Relaxed surfaces of La2Ti3O9 (C2/m)

Miller indices refer to the conventional cell with roughly a = 16.5 Å, b = 5.5 Å, c = 9.6 Å, beta = 125.0°. A slab's termination, or an adsorbate's site, needn't be the most stable one. Unless it was free, the lattice is the bulk crystal's, which may come from another functional.

A (40-1) slab (16 La, 72 O and 24 Ti atoms), relaxed in r2SCAN with the first 40 atoms held:
112
Lattice="5.4627 0 0 0 31.6962 0 0 0 23.7209" pbc="T T F"
La 0 3.854 10.534
La 2.731 19.702 10.534
O 2.731 3.831 10.582
O 0 19.679 10.582
Ti 2.731 5.914 10.815
O 1.409 13.567 10.785
O 4.054 13.567 10.785
Ti 0 21.762 10.815
O 1.322 29.415 10.785
O 4.14 29.415 10.785
O 2.731 7.679 11.375
Ti 2.731 9.546 11.445
O 0 23.527 11.375
Ti 0 25.394 11.445
O 1.309 1.76 11.485
O 4.154 1.76 11.485
O 1.422 17.609 11.485
O 4.04 17.609 11.485
La 0 11.533 11.86
O 2.731 11.533 11.86
O 0 27.381 11.86
La 2.731 27.381 11.86
O 1.422 5.458 12.236
O 4.04 5.458 12.236
O 1.309 21.306 12.236
O 4.154 21.306 12.236
Ti 2.731 13.52 12.276
O 2.731 15.387 12.346
Ti 0 29.369 12.276
O 0 31.235 12.346
Ti 0 1.304 12.906
O 1.409 9.499 12.936
O 4.054 9.499 12.936
Ti 2.731 17.153 12.906
O 1.322 25.347 12.936
O 4.14 25.347 12.936
O 0 3.387 13.139
O 2.731 19.235 13.139
La 2.731 3.364 13.187
La 0 19.213 13.187
O 0 5.253 7.059
La 2.731 4.061 8.004
O 0 8.22 7.997
O 2.731 24.334 7.988
Ti 0 6.424 8.324
O 0 11.417 8.28
O 1.426 14.215 8.32
O 4.036 14.215 8.32
O 1.253 30.137 8.323
O 4.21 30.137 8.323
Ti 2.731 22.572 8.475
O 2.731 27.724 8.618
O 1.377 2.437 8.879
O 4.085 2.437 8.879
O 1.48 18.133 8.917
O 3.983 18.133 8.917
Ti 0 9.839 8.978
La 2.731 12.515 8.98
Ti 2.731 25.941 8.964
La 0 28.232 9.192
O 1.387 21.878 9.295
O 4.076 21.878 9.295
Ti 2.731 29.962 9.314
O 1.403 5.738 9.363
O 4.059 5.738 9.363
Ti 0 14.297 9.42
La 0 0.098 9.543
La 2.731 16.226 9.529
O 2.731 0.074 9.81
O 0 15.995 9.857
Ti 0 17.942 9.902
O 1.342 25.959 10.076
O 4.121 25.959 10.076
Ti 2.731 1.883 10.165
O 1.365 10.023 10.183
O 4.097 10.023 10.183
O 1.366 28.892 13.538
O 4.097 28.892 13.538
Ti 0 5.336 13.556
O 1.389 12.955 13.644
O 4.073 12.955 13.644
Ti 2.731 20.972 13.819
O 0 7.144 13.911
O 2.731 22.92 13.864
La 2.731 7.12 14.177
La 0 22.688 14.192
Ti 2.731 24.617 14.301
O 1.328 1.48 14.358
O 4.135 1.48 14.358
Ti 0 8.952 14.407
O 1.344 17.036 14.426
O 4.118 17.036 14.426
La 2.731 10.682 14.529
La 0 26.399 14.741
Ti 2.731 29.075 14.743
O 1.354 4.781 14.842
O 4.109 4.781 14.842
Ti 0 12.973 14.756
O 1.251 20.781 14.804
O 4.211 20.781 14.804
O 0 11.19 15.103
Ti 0 16.343 15.245
Ti 2.731 0.794 15.397
O 1.479 8.778 15.398
O 3.984 8.778 15.398
O 1.305 24.699 15.401
O 4.158 24.699 15.401
O 2.731 27.497 15.441
La 0 3.157 15.717
O 0 14.581 15.733
O 2.731 30.694 15.724
O 2.731 1.965 16.662

A (40-1) slab (16 La, 72 O and 24 Ti atoms), relaxed in r2SCAN with the first 66 atoms held:
112
Lattice="5.4627 0 0 0 31.6962 0 0 0 23.7209" pbc="T T F"
O 0 5.253 5.809
O 0 8.22 6.747
O 2.731 24.334 6.738
La 2.731 4.061 6.754
O 0 11.417 7.03
Ti 0 6.424 7.074
O 1.426 14.215 7.07
O 4.036 14.215 7.07
O 1.253 30.137 7.073
O 4.21 30.137 7.073
Ti 2.731 22.572 7.225
O 2.731 27.724 7.368
O 1.377 2.437 7.629
O 4.085 2.437 7.629
Ti 0 9.839 7.728
La 2.731 12.515 7.73
O 1.48 18.133 7.667
O 3.983 18.133 7.667
Ti 2.731 25.941 7.714
La 0 28.232 7.942
O 1.387 21.878 8.045
O 4.076 21.878 8.045
O 1.403 5.738 8.113
O 4.059 5.738 8.113
Ti 2.731 29.962 8.064
Ti 0 14.297 8.17
La 0 0.098 8.293
La 2.731 16.226 8.279
O 2.731 0.074 8.56
O 0 15.995 8.607
Ti 0 17.942 8.652
O 1.342 25.959 8.826
O 4.121 25.959 8.826
Ti 2.731 1.883 8.915
O 1.365 10.023 8.933
O 4.097 10.023 8.933
O 2.731 3.831 9.332
La 0 3.854 9.284
O 0 19.679 9.332
La 2.731 19.702 9.284
O 1.409 13.567 9.535
O 4.054 13.567 9.535
O 1.322 29.415 9.535
O 4.14 29.415 9.535
Ti 2.731 5.914 9.565
Ti 0 21.762 9.565
O 2.731 7.679 10.125
O 0 23.527 10.125
O 1.309 1.76 10.235
O 4.154 1.76 10.235
Ti 2.731 9.546 10.195
O 1.422 17.609 10.235
O 4.04 17.609 10.235
Ti 0 25.394 10.195
La 0 11.533 10.61
O 2.731 11.533 10.61
O 0 27.381 10.61
La 2.731 27.381 10.61
O 1.422 5.458 10.986
O 4.04 5.458 10.986
Ti 2.731 13.52 11.026
O 1.309 21.306 10.986
O 4.154 21.306 10.986
Ti 0 29.369 11.026
O 2.731 15.387 11.096
O 0 31.235 11.096
Ti 2.731 17.218 11.448
Ti 0 1.3 11.539
O 1.406 25.544 11.528
O 4.057 25.544 11.528
O 1.348 9.656 11.678
O 4.115 9.656 11.678
O 0 3.371 11.802
O 2.731 19.188 11.799
La 2.731 3.465 11.88
La 0 19.28 11.92
Ti 0 5.345 12.303
O 1.351 28.887 12.31
O 4.112 28.887 12.31
O 1.394 12.944 12.394
O 4.069 12.944 12.394
Ti 2.731 20.956 12.52
O 2.731 22.937 12.531
O 0 7.163 12.627
Ti 2.731 24.654 12.897
La 0 22.7 12.979
O 1.319 1.493 13.055
O 4.143 1.493 13.055
La 2.731 7.084 13.073
Ti 0 8.98 13.116
O 1.338 17.12 13.079
O 4.125 17.12 13.079
La 2.731 10.754 13.267
La 0 26.523 13.39
Ti 0 13.001 13.514
O 1.268 20.796 13.535
O 4.195 20.796 13.535
Ti 2.731 29.102 13.498
O 1.348 4.787 13.571
O 4.114 4.787 13.571
O 0 11.241 13.942
Ti 0 16.384 13.858
O 1.292 24.75 13.975
O 4.171 24.75 13.975
Ti 2.731 0.829 14.073
O 1.479 8.779 14.113
O 3.983 8.779 14.113
O 2.731 27.536 14.227
La 0 3.083 14.408
O 0 14.624 14.429
O 2.731 30.728 14.439
O 2.731 2.009 15.337

A (40-1) slab with CO added as an adsorbate (1 C, 16 La, 73 O and 24 Ti atoms), relaxed in r2SCAN with the first 66 atoms held:
114
Lattice="5.4627 0 0 0 31.6962 0 0 0 23.7209" pbc="T T F"
O 0 5.253 5.809
O 0 8.22 6.747
O 2.731 24.334 6.738
La 2.731 4.061 6.754
O 0 11.417 7.03
Ti 0 6.424 7.074
O 1.426 14.215 7.07
O 4.036 14.215 7.07
O 1.253 30.137 7.073
O 4.21 30.137 7.073
Ti 2.731 22.572 7.225
O 2.731 27.724 7.368
O 1.377 2.437 7.629
O 4.085 2.437 7.629
Ti 0 9.839 7.728
La 2.731 12.515 7.73
O 1.48 18.133 7.667
O 3.983 18.133 7.667
Ti 2.731 25.941 7.714
La 0 28.232 7.942
O 1.387 21.878 8.045
O 4.076 21.878 8.045
O 1.403 5.738 8.113
O 4.059 5.738 8.113
Ti 2.731 29.962 8.064
Ti 0 14.297 8.17
La 0 0.098 8.293
La 2.731 16.226 8.279
O 2.731 0.074 8.56
O 0 15.995 8.607
Ti 0 17.942 8.652
O 1.342 25.959 8.826
O 4.121 25.959 8.826
Ti 2.731 1.883 8.915
O 1.365 10.023 8.933
O 4.097 10.023 8.933
O 2.731 3.831 9.332
La 0 3.854 9.284
O 0 19.679 9.332
La 2.731 19.702 9.284
O 1.409 13.567 9.535
O 4.054 13.567 9.535
O 1.322 29.415 9.535
O 4.14 29.415 9.535
Ti 2.731 5.914 9.565
Ti 0 21.762 9.565
O 2.731 7.679 10.125
O 0 23.527 10.125
O 1.309 1.76 10.235
O 4.154 1.76 10.235
Ti 2.731 9.546 10.195
O 1.422 17.609 10.235
O 4.04 17.609 10.235
Ti 0 25.394 10.195
La 0 11.533 10.61
O 2.731 11.533 10.61
O 0 27.381 10.61
La 2.731 27.381 10.61
O 1.422 5.458 10.986
O 4.04 5.458 10.986
Ti 2.731 13.52 11.026
O 1.309 21.306 10.986
O 4.154 21.306 10.986
Ti 0 29.369 11.026
O 2.731 15.387 11.096
O 0 31.235 11.096
Ti 0.006 1.319 11.535
Ti 2.739 17.204 11.453
O 4.124 25.447 11.518
O 1.495 25.582 11.503
O 1.346 9.669 11.677
O 4.111 9.654 11.678
O 5.447 3.372 11.8
O 2.702 19.182 11.769
La 2.79 3.492 11.882
La 0.043 19.2 11.884
O 1.415 28.976 12.189
Ti 0.001 5.356 12.315
O 1.397 12.954 12.394
O 4.071 12.956 12.39
Ti 2.807 20.917 12.549
O 4.12 28.733 12.459
O 0.019 7.178 12.613
O 3.023 22.917 12.734
O 1.377 1.492 12.944
La 0.053 22.599 12.871
Ti 2.714 24.675 12.901
O 4.132 17.115 13.049
La 2.748 7.102 13.058
Ti 0.011 8.987 13.116
O 1.338 17.12 13.067
O 4.169 1.548 13.202
La 2.739 10.768 13.269
La 0.064 26.608 13.375
O 1.408 4.81 13.548
Ti 0.002 13.028 13.513
O 4.262 20.575 13.516
Ti 2.633 29.15 13.54
O 4.16 4.833 13.584
O 1.336 20.795 13.556
O 1.091 24.566 13.782
Ti 5.462 16.422 13.904
O 5.46 11.271 13.951
Ti 2.671 0.884 14.093
O 1.488 8.797 14.114
O 3.995 8.791 14.115
O 3.801 25.366 14.104
La 0.19 3.095 14.445
O 0 14.647 14.44
O 2.079 27.8 14.433
O 2.64 30.801 14.414
O 2.215 2.032 15.349
C 5.429 18.044 15.517
O 5.414 18.89 16.249

A (40-1) slab with CO added as an adsorbate (1 C, 16 La, 73 O and 24 Ti atoms), relaxed in r2SCAN with the first 66 atoms held:
114
Lattice="5.4627 0 0 0 31.6962 0 0 0 23.7209" pbc="T T F"
O 0 5.253 5.809
O 0 8.22 6.747
O 2.731 24.334 6.738
La 2.731 4.061 6.754
O 0 11.417 7.03
Ti 0 6.424 7.074
O 1.426 14.215 7.07
O 4.036 14.215 7.07
O 1.253 30.137 7.073
O 4.21 30.137 7.073
Ti 2.731 22.572 7.225
O 2.731 27.724 7.368
O 1.377 2.437 7.629
O 4.085 2.437 7.629
Ti 0 9.839 7.728
La 2.731 12.515 7.73
O 1.48 18.133 7.667
O 3.983 18.133 7.667
Ti 2.731 25.941 7.714
La 0 28.232 7.942
O 1.387 21.878 8.045
O 4.076 21.878 8.045
O 1.403 5.738 8.113
O 4.059 5.738 8.113
Ti 2.731 29.962 8.064
Ti 0 14.297 8.17
La 0 0.098 8.293
La 2.731 16.226 8.279
O 2.731 0.074 8.56
O 0 15.995 8.607
Ti 0 17.942 8.652
O 1.342 25.959 8.826
O 4.121 25.959 8.826
Ti 2.731 1.883 8.915
O 1.365 10.023 8.933
O 4.097 10.023 8.933
O 2.731 3.831 9.332
La 0 3.854 9.284
O 0 19.679 9.332
La 2.731 19.702 9.284
O 1.409 13.567 9.535
O 4.054 13.567 9.535
O 1.322 29.415 9.535
O 4.14 29.415 9.535
Ti 2.731 5.914 9.565
Ti 0 21.762 9.565
O 2.731 7.679 10.125
O 0 23.527 10.125
O 1.309 1.76 10.235
O 4.154 1.76 10.235
Ti 2.731 9.546 10.195
O 1.422 17.609 10.235
O 4.04 17.609 10.235
Ti 0 25.394 10.195
La 0 11.533 10.61
O 2.731 11.533 10.61
O 0 27.381 10.61
La 2.731 27.381 10.61
O 1.422 5.458 10.986
O 4.04 5.458 10.986
Ti 2.731 13.52 11.026
O 1.309 21.306 10.986
O 4.154 21.306 10.986
Ti 0 29.369 11.026
O 2.731 15.387 11.096
O 0 31.235 11.096
Ti 5.453 1.318 11.534
Ti 2.739 17.192 11.458
O 4.124 25.44 11.517
O 1.496 25.583 11.502
O 1.348 9.661 11.681
O 4.117 9.673 11.68
O 0.007 3.373 11.799
O 2.705 19.183 11.761
La 2.674 3.492 11.883
La 0.042 19.177 11.857
O 1.416 28.993 12.191
Ti 0 5.35 12.314
O 1.391 12.963 12.384
O 4.064 12.954 12.392
O 4.119 28.713 12.455
O 5.434 7.176 12.616
Ti 2.805 20.902 12.552
O 3.028 22.907 12.75
O 4.086 1.48 12.947
La 0.049 22.583 12.869
Ti 2.71 24.668 12.897
O 4.137 17.116 13.033
La 2.719 7.108 13.07
Ti 5.451 8.978 13.105
O 1.335 17.118 13.051
O 1.293 1.561 13.198
La 2.72 10.785 13.274
La 0.063 26.606 13.375
Ti 0 13.07 13.511
O 4.256 20.553 13.528
Ti 2.643 29.152 13.54
O 1.3 4.831 13.584
O 4.052 4.808 13.551
O 1.331 20.769 13.558
O 1.08 24.555 13.77
Ti 5.461 16.495 13.944
O 0.015 11.332 13.993
Ti 2.779 0.884 14.093
O 1.465 8.795 14.111
O 3.977 8.814 14.113
O 3.781 25.382 14.098
La 5.265 3.092 14.447
O 5.461 14.71 14.419
O 2.069 27.816 14.439
O 2.745 30.801 14.414
O 3.241 2.029 15.349
O 5.425 18.226 15.367
C 5.362 19.32 15.699

A (40-1) slab with CO added as an adsorbate (1 C, 16 La, 73 O and 24 Ti atoms), relaxed in r2SCAN with the first 66 atoms held:
114
Lattice="5.4627 0 0 0 31.6962 0 0 0 23.7209" pbc="T T F"
O 0 5.253 5.809
O 0 8.22 6.747
O 2.731 24.334 6.738
La 2.731 4.061 6.754
O 0 11.417 7.03
Ti 0 6.424 7.074
O 1.426 14.215 7.07
O 4.036 14.215 7.07
O 1.253 30.137 7.073
O 4.21 30.137 7.073
Ti 2.731 22.572 7.225
O 2.731 27.724 7.368
O 1.377 2.437 7.629
O 4.085 2.437 7.629
Ti 0 9.839 7.728
La 2.731 12.515 7.73
O 1.48 18.133 7.667
O 3.983 18.133 7.667
Ti 2.731 25.941 7.714
La 0 28.232 7.942
O 1.387 21.878 8.045
O 4.076 21.878 8.045
O 1.403 5.738 8.113
O 4.059 5.738 8.113
Ti 2.731 29.962 8.064
Ti 0 14.297 8.17
La 0 0.098 8.293
La 2.731 16.226 8.279
O 2.731 0.074 8.56
O 0 15.995 8.607
Ti 0 17.942 8.652
O 1.342 25.959 8.826
O 4.121 25.959 8.826
Ti 2.731 1.883 8.915
O 1.365 10.023 8.933
O 4.097 10.023 8.933
O 2.731 3.831 9.332
La 0 3.854 9.284
O 0 19.679 9.332
La 2.731 19.702 9.284
O 1.409 13.567 9.535
O 4.054 13.567 9.535
O 1.322 29.415 9.535
O 4.14 29.415 9.535
Ti 2.731 5.914 9.565
Ti 0 21.762 9.565
O 2.731 7.679 10.125
O 0 23.527 10.125
O 1.309 1.76 10.235
O 4.154 1.76 10.235
Ti 2.731 9.546 10.195
O 1.422 17.609 10.235
O 4.04 17.609 10.235
Ti 0 25.394 10.195
La 0 11.533 10.61
O 2.731 11.533 10.61
O 0 27.381 10.61
La 2.731 27.381 10.61
O 1.422 5.458 10.986
O 4.04 5.458 10.986
Ti 2.731 13.52 11.026
O 1.309 21.306 10.986
O 4.154 21.306 10.986
Ti 0 29.369 11.026
O 2.731 15.387 11.096
O 0 31.235 11.096
Ti 2.738 17.212 11.448
Ti 5.452 1.319 11.535
O 4.123 25.453 11.518
O 1.493 25.584 11.504
O 1.352 9.654 11.677
O 4.118 9.667 11.676
O 0.001 3.371 11.794
O 2.703 19.181 11.78
La 2.677 3.489 11.882
La 0.045 19.225 11.909
O 1.415 28.989 12.196
Ti 5.46 5.348 12.316
O 1.393 12.948 12.394
O 4.068 12.949 12.393
Ti 2.803 20.931 12.542
O 4.122 28.725 12.451
O 5.453 7.173 12.609
O 3.014 22.928 12.719
La 0.048 22.619 12.882
Ti 2.717 24.683 12.903
O 4.086 1.469 12.953
La 2.715 7.092 13.05
Ti 5.454 8.979 13.113
O 1.337 17.113 13.085
O 4.128 17.11 13.071
O 1.295 1.56 13.194
La 2.726 10.755 13.271
La 0.068 26.614 13.377
Ti 5.461 13.008 13.513
O 4.259 20.608 13.51
O 1.329 20.815 13.543
Ti 2.648 29.154 13.537
O 1.305 4.823 13.581
O 4.054 4.819 13.552
O 1.103 24.583 13.794
Ti 5.46 16.39 13.876
O 5.459 11.255 13.952
Ti 2.776 0.881 14.092
O 1.468 8.788 14.115
O 3.974 8.785 14.109
O 3.822 25.351 14.105
O 5.46 14.631 14.436
O 2.101 27.803 14.431
O 2.735 30.8 14.42
La 5.277 3.095 14.458
O 3.222 2.025 15.362
C 1.351 3.178 17.092
O 1.987 3.23 18.016

A (40-1) slab (16 La, 72 O and 24 Ti atoms), relaxed in r2SCAN with the first 66 atoms held:
112
Lattice="5.4627 0 0 0 31.6962 0 0 0 23.7209" pbc="T T F"
O 0 5.253 5.809
O 0 8.22 6.747
O 2.731 24.334 6.738
La 2.731 4.061 6.754
O 0 11.417 7.03
Ti 0 6.424 7.074
O 1.426 14.215 7.07
O 4.036 14.215 7.07
O 1.253 30.137 7.073
O 4.21 30.137 7.073
Ti 2.731 22.572 7.225
O 2.731 27.724 7.368
O 1.377 2.437 7.629
O 4.085 2.437 7.629
Ti 0 9.839 7.728
La 2.731 12.515 7.73
O 1.48 18.133 7.667
O 3.983 18.133 7.667
Ti 2.731 25.941 7.714
La 0 28.232 7.942
O 1.387 21.878 8.045
O 4.076 21.878 8.045
O 1.403 5.738 8.113
O 4.059 5.738 8.113
Ti 2.731 29.962 8.064
Ti 0 14.297 8.17
La 0 0.098 8.293
La 2.731 16.226 8.279
O 2.731 0.074 8.56
O 0 15.995 8.607
Ti 0 17.942 8.652
O 1.342 25.959 8.826
O 4.121 25.959 8.826
Ti 2.731 1.883 8.915
O 1.365 10.023 8.933
O 4.097 10.023 8.933
O 2.731 3.831 9.332
La 0 3.854 9.284
O 0 19.679 9.332
La 2.731 19.702 9.284
O 1.409 13.567 9.535
O 4.054 13.567 9.535
O 1.322 29.415 9.535
O 4.14 29.415 9.535
Ti 2.731 5.914 9.565
Ti 0 21.762 9.565
O 2.731 7.679 10.125
O 0 23.527 10.125
O 1.309 1.76 10.235
O 4.154 1.76 10.235
Ti 2.731 9.546 10.195
O 1.422 17.609 10.235
O 4.04 17.609 10.235
Ti 0 25.394 10.195
La 0 11.533 10.61
O 2.731 11.533 10.61
O 0 27.381 10.61
La 2.731 27.381 10.61
O 1.422 5.458 10.986
O 4.04 5.458 10.986
Ti 2.731 13.52 11.026
O 1.309 21.306 10.986
O 4.154 21.306 10.986
Ti 0 29.369 11.026
O 2.731 15.387 11.096
O 0 31.235 11.096
Ti 2.738 17.213 11.448
Ti 0.007 1.318 11.535
O 4.121 25.456 11.518
O 1.491 25.583 11.504
O 1.345 9.668 11.676
O 4.112 9.654 11.677
O 5.447 3.371 11.799
O 2.703 19.18 11.781
La 2.79 3.488 11.881
La 0.043 19.228 11.91
O 1.415 28.978 12.192
Ti 0 5.353 12.314
O 1.397 12.947 12.396
O 4.072 12.95 12.392
Ti 2.801 20.932 12.541
O 4.125 28.739 12.453
O 0.02 7.175 12.612
O 3.01 22.927 12.712
O 1.377 1.49 12.944
La 0.045 22.623 12.887
Ti 2.72 24.681 12.903
La 2.747 7.09 13.061
Ti 0.011 8.983 13.115
O 1.337 17.113 13.085
O 4.128 17.109 13.071
O 4.168 1.547 13.203
La 2.739 10.756 13.27
La 0.067 26.611 13.378
O 1.409 4.806 13.548
Ti 0.001 13.006 13.514
O 4.257 20.612 13.511
O 1.327 20.817 13.543
Ti 2.64 29.151 13.535
O 4.159 4.832 13.584
O 1.109 24.585 13.797
O 5.458 11.251 13.948
Ti 5.46 16.389 13.876
Ti 2.67 0.881 14.094
O 1.489 8.791 14.113
O 3.995 8.783 14.114
O 3.838 25.326 14.105
La 0.19 3.092 14.446
O 5.461 14.629 14.436
O 2.111 27.783 14.416
O 2.642 30.798 14.417
O 2.212 2.029 15.349

A (40-1) slab (16 La, 72 O and 24 Ti atoms), relaxed in HSE06+D4 with the first 66 atoms held:
112
Lattice="5.4627 0 0 0 31.6962 0 0 0 23.7209" pbc="T T F"
O 0 5.253 5.809
O 0 8.22 6.747
O 2.731 24.334 6.738
La 2.731 4.061 6.754
O 0 11.417 7.03
Ti 0 6.424 7.074
O 1.426 14.215 7.07
O 4.036 14.215 7.07
O 1.253 30.137 7.073
O 4.21 30.137 7.073
Ti 2.731 22.572 7.225
O 2.731 27.724 7.368
O 1.377 2.437 7.629
O 4.085 2.437 7.629
Ti 0 9.839 7.728
La 2.731 12.515 7.73
O 1.48 18.133 7.667
O 3.983 18.133 7.667
Ti 2.731 25.941 7.714
La 0 28.232 7.942
O 1.387 21.878 8.045
O 4.076 21.878 8.045
O 1.403 5.738 8.113
O 4.059 5.738 8.113
Ti 2.731 29.962 8.064
Ti 0 14.297 8.17
La 0 0.098 8.293
La 2.731 16.226 8.279
O 2.731 0.074 8.56
O 0 15.995 8.607
Ti 0 17.942 8.652
O 1.342 25.959 8.826
O 4.121 25.959 8.826
Ti 2.731 1.883 8.915
O 1.365 10.023 8.933
O 4.097 10.023 8.933
O 2.731 3.831 9.332
La 0 3.854 9.284
O 0 19.679 9.332
La 2.731 19.702 9.284
O 1.409 13.567 9.535
O 4.054 13.567 9.535
O 1.322 29.415 9.535
O 4.14 29.415 9.535
Ti 2.731 5.914 9.565
Ti 0 21.762 9.565
O 2.731 7.679 10.125
O 0 23.527 10.125
O 1.309 1.76 10.235
O 4.154 1.76 10.235
Ti 2.731 9.546 10.195
O 1.422 17.609 10.235
O 4.04 17.609 10.235
Ti 0 25.394 10.195
La 0 11.533 10.61
O 2.731 11.533 10.61
O 0 27.381 10.61
La 2.731 27.381 10.61
O 1.422 5.458 10.986
O 4.04 5.458 10.986
Ti 2.731 13.52 11.026
O 1.309 21.306 10.986
O 4.154 21.306 10.986
Ti 0 29.369 11.026
O 2.731 15.387 11.096
O 0 31.235 11.096
Ti 2.74 17.212 11.426
Ti 0.005 1.309 11.508
O 4.128 25.441 11.483
O 1.499 25.589 11.479
O 4.147 9.676 11.642
O 1.366 9.655 11.65
O 2.695 19.188 11.739
O 5.438 3.378 11.763
La 2.788 3.495 11.855
La 0.057 19.224 11.881
O 1.422 28.987 12.151
Ti 5.453 5.326 12.29
O 4.092 12.98 12.332
O 1.409 12.898 12.403
O 4.114 28.729 12.438
Ti 2.809 20.919 12.523
O 0.138 7.145 12.58
O 3.042 22.927 12.725
O 1.368 1.509 12.908
La 0.043 22.573 12.851
Ti 2.694 24.67 12.859
Ti 0.015 8.928 13.036
O 1.331 17.125 13.045
O 4.127 17.129 13.031
La 2.68 7.061 13.054
O 4.162 1.559 13.161
La 2.776 10.744 13.237
La 0.055 26.592 13.332
O 1.402 4.774 13.516
Ti 5.449 13.02 13.485
O 4.257 20.584 13.475
O 1.339 20.795 13.51
Ti 2.622 29.16 13.507
O 4.166 4.833 13.555
O 1.068 24.555 13.72
Ti 5.454 16.389 13.798
Ti 2.664 0.893 14.039
O 3.984 8.7 14.004
O 5.316 11.32 13.982
O 3.734 25.445 14.034
O 1.458 8.856 14.073
O 2.642 30.822 14.339
La 0.191 3.076 14.399
O 5.448 14.65 14.375
O 2.029 27.858 14.408
O 2.204 2.014 15.296

A (40-1) slab (16 La, 72 O and 24 Ti atoms), relaxed in RPBE with the first 40 atoms held:
112
Lattice="5.5397 0 0 0 32.1256 0 0 0 23.8276" pbc="T T F"
La 0 3.881 10.563
La 2.77 19.944 10.563
O 2.77 3.868 10.669
O 0 19.931 10.669
O 1.423 13.733 10.83
O 4.116 13.733 10.83
O 1.347 29.796 10.83
O 4.193 29.796 10.83
Ti 2.77 6.001 10.862
Ti 0 22.064 10.862
O 2.77 7.795 11.406
O 0 23.858 11.406
O 1.319 1.753 11.514
O 4.22 1.753 11.514
Ti 2.77 9.687 11.49
O 1.451 17.816 11.514
O 4.089 17.816 11.514
Ti 0 25.75 11.49
La 0 11.688 11.914
O 2.77 11.688 11.914
O 0 27.751 11.914
La 2.77 27.751 11.914
O 1.451 5.56 12.314
O 4.089 5.56 12.314
Ti 2.77 13.689 12.338
O 1.319 21.623 12.314
O 4.22 21.623 12.314
Ti 0 29.752 12.338
O 2.77 15.581 12.422
O 0 31.644 12.422
Ti 0 1.312 12.966
O 1.423 9.643 12.997
O 4.116 9.643 12.997
Ti 2.77 17.375 12.966
O 1.347 25.706 12.997
O 4.193 25.706 12.997
O 0 3.445 13.158
O 2.77 19.508 13.158
La 2.77 3.432 13.265
La 0 19.495 13.265
O 0 5.359 7.01
La 2.77 4.112 8.025
O 0 8.287 8.019
O 2.77 24.601 8.005
O 0 11.457 8.159
Ti 0 6.485 8.329
O 1.435 14.414 8.332
O 4.104 14.414 8.332
O 1.283 30.563 8.341
O 4.257 30.563 8.341
O 2.77 27.97 8.424
Ti 2.77 22.831 8.475
O 1.399 2.488 8.88
O 4.14 2.488 8.88
O 1.494 18.404 8.919
O 4.045 18.404 8.919
Ti 0 9.943 8.986
La 2.77 12.728 9.004
Ti 2.77 26.261 8.963
La 0 28.615 9.238
O 1.408 22.14 9.312
O 4.131 22.14 9.312
La 0 0.162 9.367
O 1.422 5.773 9.391
O 4.117 5.773 9.391
Ti 2.77 30.435 9.381
Ti 0 14.516 9.452
La 2.77 16.498 9.515
O 2.77 0.11 9.802
O 0 16.234 9.855
Ti 0 18.205 9.925
O 1.365 26.347 10.107
O 4.175 26.347 10.107
Ti 2.77 1.929 10.241
O 1.382 10.166 10.213
O 4.158 10.166 10.213
Ti 0 5.384 13.587
O 1.388 29.272 13.614
O 4.151 29.272 13.614
O 1.405 13.092 13.72
O 4.134 13.092 13.72
Ti 2.77 21.234 13.903
O 0 7.203 14.026
O 2.77 23.205 13.973
La 0 22.941 14.312
O 1.347 1.54 14.437
O 4.192 1.54 14.437
Ti 0 9.004 14.447
Ti 2.77 24.923 14.376
La 2.77 7.152 14.461
O 1.362 17.299 14.515
O 4.178 17.299 14.515
La 2.77 10.823 14.59
La 0 26.711 14.824
Ti 2.77 29.496 14.842
O 1.37 4.825 14.948
O 4.169 4.825 14.948
Ti 0 13.178 14.864
O 1.275 21.035 14.908
O 4.264 21.035 14.908
O 0 11.469 15.403
Ti 0 16.608 15.353
Ti 2.77 0.828 15.498
O 1.487 8.876 15.487
O 4.053 8.876 15.487
O 1.335 25.025 15.496
O 4.205 25.025 15.496
O 2.77 27.982 15.668
La 0 3.201 15.803
O 0 14.838 15.823
O 2.77 31.152 15.808
O 2.77 1.954 16.818
